Relaxed structures from a DFT study of the Si adatom on Si-terminated B20 RhSi(110)

They can include metastable forms and reference structures, such as a clean host or a free molecule. Learned potentials proposed many of the starting structures, and made any amorphous part.

A slab (Rh48Si45), relaxed in r2SCAN with the first 40 atoms held:
93
Lattice="9.3657 -6.6226 0 9.3657 6.6226 0 0 0 24" pbc="T T F"
Si 10.105 -4.358 6.5
Rh 3.968 -2.301 6.5
Rh 8.651 -2.301 6.5
Rh 13.334 -2.301 6.5
Si 5.423 2.265 6.5
Si 10.105 2.265 6.5
Si 14.788 2.265 6.5
Rh 8.651 4.322 6.5
Rh 7.739 -4.967 7.145
Rh 3.056 1.656 7.145
Rh 7.739 1.656 7.145
Rh 12.422 1.656 7.145
Rh 0.715 0 7.511
Rh 5.397 0 7.511
Rh 10.08 0 7.511
Rh 14.763 0 7.511
Rh 6.31 -2.666 8.156
Rh 10.993 -2.666 8.156
Si 3.081 -0.609 8.156
Si 7.764 -0.609 8.156
Si 12.447 -0.609 8.156
Si 17.13 -0.609 8.156
Rh 6.31 3.956 8.156
Rh 10.992 3.956 8.156
Si 8.626 -3.311 8.765
Si 13.309 -3.311 8.765
Si 8.626 3.311 8.765
Si 13.309 3.311 8.765
Si 10.967 -4.967 9.202
Si 6.285 1.656 9.202
Si 10.967 1.656 9.202
Si 15.65 1.656 9.202
Rh 8.651 -5.612 9.811
Si 5.423 -1.046 9.811
Si 10.105 -1.046 9.811
Si 14.788 -1.046 9.811
Rh 3.968 1.011 9.811
Rh 8.651 1.011 9.811
Rh 13.334 1.011 9.811
Si 10.105 5.576 9.811
Rh 3.048 -1.653 10.42
Rh 7.731 -1.652 10.403
Rh 12.417 -1.652 10.44
Rh 7.738 4.966 10.412
Rh 5.395 -3.303 10.797
Rh 10.073 -3.303 10.816
Rh 5.383 3.328 10.812
Rh 10.078 3.313 10.801
Si 7.736 -3.947 11.446
Rh 6.323 0.674 11.446
Rh 10.995 0.663 11.447
Si 12.425 2.672 11.443
Si 12.432 -3.933 11.465
Rh 1.651 0.682 11.453
Rh 15.679 0.656 11.465
Si 7.741 2.679 11.46
Si 3.93 0.016 12.068
Si 8.601 0.023 12.077
Si 13.281 0.018 12.075
Si 17.982 0.017 12.07
Si 6.265 -1.673 12.499
Si 10.936 -1.67 12.509
Si 15.642 -1.66 12.488
Si 10.963 4.94 12.499
Rh 3.952 -2.39 13.004
Rh 8.593 -2.359 12.995
Rh 8.641 4.255 12.998
Rh 13.327 -2.383 13.054
Si 10.092 -4.433 13.279
Si 5.425 2.198 13.319
Si 10.108 2.185 13.295
Si 14.797 2.196 13.297
Rh 7.727 -4.992 13.82
Rh 12.415 1.628 13.826
Rh 7.706 1.658 13.838
Rh 3.03 1.632 13.85
Rh 0.629 -0.097 14.012
Rh 5.275 -0.096 14.012
Rh 9.951 -0.088 14.037
Rh 14.642 -0.101 14.055
Rh 10.956 -2.673 14.683
Rh 6.316 -2.644 14.707
Si 3.005 -0.62 14.697
Si 7.657 -0.598 14.68
Si 12.308 -0.607 14.724
Si 17.131 -0.585 14.702
Rh 11.023 3.972 14.699
Rh 6.369 4.077 14.741
Si 8.629 -3.219 15.236
Si 8.695 3.385 15.241
Si 13.208 -3.278 15.296
Si 13.342 3.395 15.252
Si 14.276 -1.254 16.189

A slab (Rh48Si45), relaxed in r2SCAN with the first 40 atoms held:
93
Lattice="9.3657 -6.6226 0 9.3657 6.6226 0 0 0 24" pbc="T T F"
Si 10.105 -4.358 6.5
Rh 3.968 -2.301 6.5
Rh 8.651 -2.301 6.5
Rh 13.334 -2.301 6.5
Si 5.423 2.265 6.5
Si 10.105 2.265 6.5
Si 14.788 2.265 6.5
Rh 8.651 4.322 6.5
Rh 7.739 -4.967 7.145
Rh 3.056 1.656 7.145
Rh 7.739 1.656 7.145
Rh 12.422 1.656 7.145
Rh 0.715 0 7.511
Rh 5.397 0 7.511
Rh 10.08 0 7.511
Rh 14.763 0 7.511
Rh 6.31 -2.666 8.156
Rh 10.993 -2.666 8.156
Si 3.081 -0.609 8.156
Si 7.764 -0.609 8.156
Si 12.447 -0.609 8.156
Si 17.13 -0.609 8.156
Rh 6.31 3.956 8.156
Rh 10.992 3.956 8.156
Si 8.626 -3.311 8.765
Si 13.309 -3.311 8.765
Si 8.626 3.311 8.765
Si 13.309 3.311 8.765
Si 10.967 -4.967 9.202
Si 6.285 1.656 9.202
Si 10.967 1.656 9.202
Si 15.65 1.656 9.202
Rh 8.651 -5.612 9.811
Si 5.423 -1.046 9.811
Si 10.105 -1.046 9.811
Si 14.788 -1.046 9.811
Rh 3.968 1.011 9.811
Rh 8.651 1.011 9.811
Rh 13.334 1.011 9.811
Si 10.105 5.576 9.811
Rh 3.045 -1.653 10.426
Rh 7.731 -1.651 10.415
Rh 12.42 -1.65 10.416
Rh 7.736 4.971 10.421
Rh 5.385 -3.303 10.799
Rh 10.071 -3.298 10.8
Rh 5.408 3.313 10.812
Rh 10.074 3.314 10.803
Si 12.417 -3.925 11.449
Rh 15.68 0.672 11.446
Si 7.741 -3.944 11.453
Rh 6.305 0.648 11.467
Rh 1.658 0.688 11.465
Rh 10.998 0.671 11.452
Si 7.761 2.674 11.456
Si 12.43 2.682 11.463
Si 3.922 0.008 12.087
Si 8.61 0.024 12.073
Si 13.288 0.032 12.077
Si 17.973 0.032 12.076
Si 6.266 -1.67 12.491
Si 10.944 -1.658 12.497
Si 15.647 -1.663 12.509
Si 10.945 4.95 12.502
Rh 8.626 -2.366 13
Rh 13.314 -2.36 13.025
Rh 3.964 -2.349 13.014
Rh 8.618 4.272 13.005
Si 5.419 2.24 13.118
Si 10.106 -4.432 13.308
Si 10.089 2.202 13.308
Si 14.78 2.185 13.311
Rh 7.705 -4.976 13.824
Rh 7.706 1.634 13.841
Rh 12.409 1.652 13.823
Rh 3.073 1.663 13.868
Rh 0.6 -0.084 14.022
Rh 9.954 -0.082 14.03
Rh 14.661 -0.107 14.024
Rh 5.241 -0.052 14.126
Rh 6.312 -2.607 14.69
Rh 10.962 -2.641 14.7
Si 2.953 -0.615 14.699
Si 7.7 -0.623 14.692
Si 12.339 -0.586 14.682
Si 17.035 -0.613 14.67
Rh 11.002 3.983 14.701
Rh 6.28 3.92 14.756
Si 8.629 -3.226 15.247
Si 13.206 -3.05 15.305
Si 8.675 3.411 15.253
Si 13.334 3.407 15.253
Si 5.408 1.754 15.619

A slab (Rh48Si45), relaxed in r2SCAN with the first 40 atoms held:
93
Lattice="9.3657 -6.6226 0 9.3657 6.6226 0 0 0 24" pbc="T T F"
Si 10.105 -4.358 6.5
Rh 3.968 -2.301 6.5
Rh 8.651 -2.301 6.5
Rh 13.334 -2.301 6.5
Si 5.423 2.265 6.5
Si 10.105 2.265 6.5
Si 14.788 2.265 6.5
Rh 8.651 4.322 6.5
Rh 7.739 -4.967 7.145
Rh 3.056 1.656 7.145
Rh 7.739 1.656 7.145
Rh 12.422 1.656 7.145
Rh 0.715 0 7.511
Rh 5.397 0 7.511
Rh 10.08 0 7.511
Rh 14.763 0 7.511
Rh 6.31 -2.666 8.156
Rh 10.993 -2.666 8.156
Si 3.081 -0.609 8.156
Si 7.764 -0.609 8.156
Si 12.447 -0.609 8.156
Si 17.13 -0.609 8.156
Rh 6.31 3.956 8.156
Rh 10.992 3.956 8.156
Si 8.626 -3.311 8.765
Si 13.309 -3.311 8.765
Si 8.626 3.311 8.765
Si 13.309 3.311 8.765
Si 10.967 -4.967 9.202
Si 6.285 1.656 9.202
Si 10.967 1.656 9.202
Si 15.65 1.656 9.202
Rh 8.651 -5.612 9.811
Si 5.423 -1.046 9.811
Si 10.105 -1.046 9.811
Si 14.788 -1.046 9.811
Rh 3.968 1.011 9.811
Rh 8.651 1.011 9.811
Rh 13.334 1.011 9.811
Si 10.105 5.576 9.811
Rh 3.047 -1.653 10.431
Rh 7.735 -1.655 10.413
Rh 12.419 -1.649 10.432
Rh 7.733 4.971 10.417
Rh 5.377 -3.302 10.812
Rh 10.07 -3.299 10.795
Rh 5.398 3.322 10.806
Rh 10.076 3.317 10.801
Si 12.423 -3.93 11.425
Rh 11.003 0.668 11.449
Rh 15.684 0.673 11.442
Si 7.738 -3.941 11.453
Rh 1.64 0.685 11.453
Rh 6.322 0.657 11.462
Si 7.75 2.679 11.451
Si 12.427 2.686 11.478
Si 3.914 0.015 12.075
Si 8.615 0.025 12.077
Si 13.287 0.029 12.073
Si 17.963 0.026 12.071
Si 6.276 -1.674 12.485
Si 10.961 -1.679 12.513
Si 15.639 -1.665 12.514
Si 10.944 4.953 12.509
Rh 8.638 -2.366 13.001
Rh 13.328 -2.408 13.024
Rh 3.959 -2.335 13.038
Rh 8.633 4.259 13.001
Si 10.077 -4.427 13.279
Si 5.457 2.237 13.272
Si 10.094 2.19 13.31
Si 14.776 2.199 13.307
Rh 7.699 -4.965 13.825
Rh 2.996 1.615 13.835
Rh 7.728 1.645 13.825
Rh 12.393 1.658 13.83
Rh 0.575 -0.083 14.019
Rh 9.974 -0.098 14.027
Rh 14.628 -0.084 14.012
Rh 5.247 -0.011 14.059
Rh 11.024 -2.66 14.709
Rh 6.323 -2.591 14.687
Si 7.686 -0.591 14.685
Si 12.352 -0.608 14.691
Si 17.026 -0.591 14.685
Rh 6.322 4.003 14.72
Rh 10.993 3.982 14.713
Si 2.926 -0.625 14.758
Si 8.65 -3.207 15.246
Si 13.329 -3.199 15.304
Si 8.647 3.424 15.25
Si 13.343 3.386 15.258
Si 4.263 1.087 15.975

A slab (Rh48Si45), relaxed in r2SCAN with the first 40 atoms held:
93
Lattice="9.3657 -6.6226 0 9.3657 6.6226 0 0 0 24" pbc="T T F"
Si 10.105 -4.358 6.5
Rh 3.968 -2.301 6.5
Rh 8.651 -2.301 6.5
Rh 13.334 -2.301 6.5
Si 5.423 2.265 6.5
Si 10.105 2.265 6.5
Si 14.788 2.265 6.5
Rh 8.651 4.322 6.5
Rh 7.739 -4.967 7.145
Rh 3.056 1.656 7.145
Rh 7.739 1.656 7.145
Rh 12.422 1.656 7.145
Rh 0.715 0 7.511
Rh 5.397 0 7.511
Rh 10.08 0 7.511
Rh 14.763 0 7.511
Rh 6.31 -2.666 8.156
Rh 10.993 -2.666 8.156
Si 3.081 -0.609 8.156
Si 7.764 -0.609 8.156
Si 12.447 -0.609 8.156
Si 17.13 -0.609 8.156
Rh 6.31 3.956 8.156
Rh 10.992 3.956 8.156
Si 8.626 -3.311 8.765
Si 13.309 -3.311 8.765
Si 8.626 3.311 8.765
Si 13.309 3.311 8.765
Si 10.967 -4.967 9.202
Si 6.285 1.656 9.202
Si 10.967 1.656 9.202
Si 15.65 1.656 9.202
Rh 8.651 -5.612 9.811
Si 5.423 -1.046 9.811
Si 10.105 -1.046 9.811
Si 14.788 -1.046 9.811
Rh 3.968 1.011 9.811
Rh 8.651 1.011 9.811
Rh 13.334 1.011 9.811
Si 10.105 5.576 9.811
Rh 3.045 -1.653 10.426
Rh 7.731 -1.652 10.415
Rh 12.42 -1.65 10.417
Rh 7.736 4.971 10.421
Rh 5.385 -3.303 10.798
Rh 10.071 -3.298 10.801
Rh 5.408 3.313 10.812
Rh 10.074 3.314 10.803
Si 12.418 -3.925 11.449
Rh 15.68 0.672 11.445
Si 7.741 -3.944 11.452
Rh 6.305 0.648 11.466
Rh 1.658 0.687 11.465
Rh 10.998 0.671 11.451
Si 7.76 2.675 11.455
Si 12.43 2.682 11.463
Si 3.922 0.008 12.086
Si 8.611 0.023 12.074
Si 13.288 0.031 12.077
Si 17.974 0.031 12.076
Si 6.266 -1.669 12.491
Si 10.943 -1.658 12.498
Si 15.648 -1.663 12.509
Si 10.945 4.95 12.502
Rh 8.625 -2.366 13
Rh 13.314 -2.361 13.025
Rh 3.965 -2.349 13.014
Rh 8.618 4.272 13.006
Si 5.42 2.24 13.118
Si 10.106 -4.432 13.307
Si 10.09 2.202 13.306
Si 14.781 2.185 13.31
Rh 7.705 -4.976 13.823
Rh 7.706 1.634 13.839
Rh 12.41 1.651 13.822
Rh 3.074 1.663 13.87
Rh 0.6 -0.084 14.022
Rh 9.954 -0.082 14.03
Rh 14.662 -0.107 14.024
Rh 5.242 -0.052 14.126
Rh 6.312 -2.606 14.69
Rh 10.961 -2.641 14.7
Si 2.953 -0.615 14.7
Si 7.7 -0.623 14.691
Si 12.34 -0.587 14.682
Si 17.035 -0.614 14.67
Rh 11.003 3.982 14.701
Rh 6.281 3.92 14.755
Si 8.628 -3.227 15.246
Si 13.206 -3.049 15.306
Si 8.676 3.409 15.252
Si 13.335 3.406 15.252
Si 5.408 1.755 15.618

A slab (Rh48Si45), relaxed in r2SCAN with the first 40 atoms held:
93
Lattice="9.3657 -6.6226 0 9.3657 6.6226 0 0 0 24" pbc="T T F"
Si 10.105 -4.358 6.5
Rh 3.968 -2.301 6.5
Rh 8.651 -2.301 6.5
Rh 13.334 -2.301 6.5
Si 5.423 2.265 6.5
Si 10.105 2.265 6.5
Si 14.788 2.265 6.5
Rh 8.651 4.322 6.5
Rh 7.739 -4.967 7.145
Rh 3.056 1.656 7.145
Rh 7.739 1.656 7.145
Rh 12.422 1.656 7.145
Rh 0.715 0 7.511
Rh 5.397 0 7.511
Rh 10.08 0 7.511
Rh 14.763 0 7.511
Rh 6.31 -2.666 8.156
Rh 10.993 -2.666 8.156
Si 3.081 -0.609 8.156
Si 7.764 -0.609 8.156
Si 12.447 -0.609 8.156
Si 17.13 -0.609 8.156
Rh 6.31 3.956 8.156
Rh 10.992 3.956 8.156
Si 8.626 -3.311 8.765
Si 13.309 -3.311 8.765
Si 8.626 3.311 8.765
Si 13.309 3.311 8.765
Si 10.967 -4.967 9.202
Si 6.285 1.656 9.202
Si 10.967 1.656 9.202
Si 15.65 1.656 9.202
Rh 8.651 -5.612 9.811
Si 5.423 -1.046 9.811
Si 10.105 -1.046 9.811
Si 14.788 -1.046 9.811
Rh 3.968 1.011 9.811
Rh 8.651 1.011 9.811
Rh 13.334 1.011 9.811
Si 10.105 5.576 9.811
Rh 3.048 -1.653 10.42
Rh 7.731 -1.652 10.404
Rh 12.417 -1.652 10.44
Rh 7.738 4.966 10.412
Rh 5.395 -3.303 10.797
Rh 10.073 -3.303 10.816
Rh 5.383 3.328 10.812
Rh 10.078 3.313 10.801
Si 7.736 -3.947 11.447
Rh 6.323 0.674 11.446
Rh 10.994 0.663 11.447
Si 12.425 2.672 11.443
Si 12.432 -3.934 11.465
Rh 1.651 0.682 11.453
Rh 15.679 0.656 11.465
Si 7.741 2.679 11.46
Si 3.929 0.015 12.068
Si 8.6 0.023 12.077
Si 13.28 0.018 12.075
Si 17.981 0.017 12.07
Si 6.265 -1.673 12.499
Si 10.936 -1.67 12.509
Si 15.641 -1.66 12.487
Si 10.963 4.941 12.499
Rh 3.952 -2.39 13.004
Rh 8.593 -2.359 12.996
Rh 8.641 4.255 12.998
Rh 13.327 -2.383 13.053
Si 10.092 -4.432 13.28
Si 5.425 2.198 13.319
Si 10.108 2.185 13.295
Si 14.797 2.196 13.297
Rh 7.727 -4.992 13.821
Rh 12.414 1.628 13.826
Rh 7.706 1.659 13.838
Rh 3.03 1.632 13.85
Rh 0.629 -0.097 14.012
Rh 5.276 -0.096 14.012
Rh 9.95 -0.088 14.037
Rh 14.642 -0.101 14.055
Rh 10.956 -2.673 14.683
Rh 6.317 -2.644 14.707
Si 3.005 -0.62 14.696
Si 7.657 -0.597 14.68
Si 12.307 -0.607 14.724
Si 17.131 -0.584 14.702
Rh 11.023 3.972 14.699
Rh 6.368 4.077 14.74
Si 8.629 -3.218 15.236
Si 8.694 3.386 15.241
Si 13.209 -3.279 15.296
Si 13.342 3.395 15.252
Si 14.276 -1.255 16.189
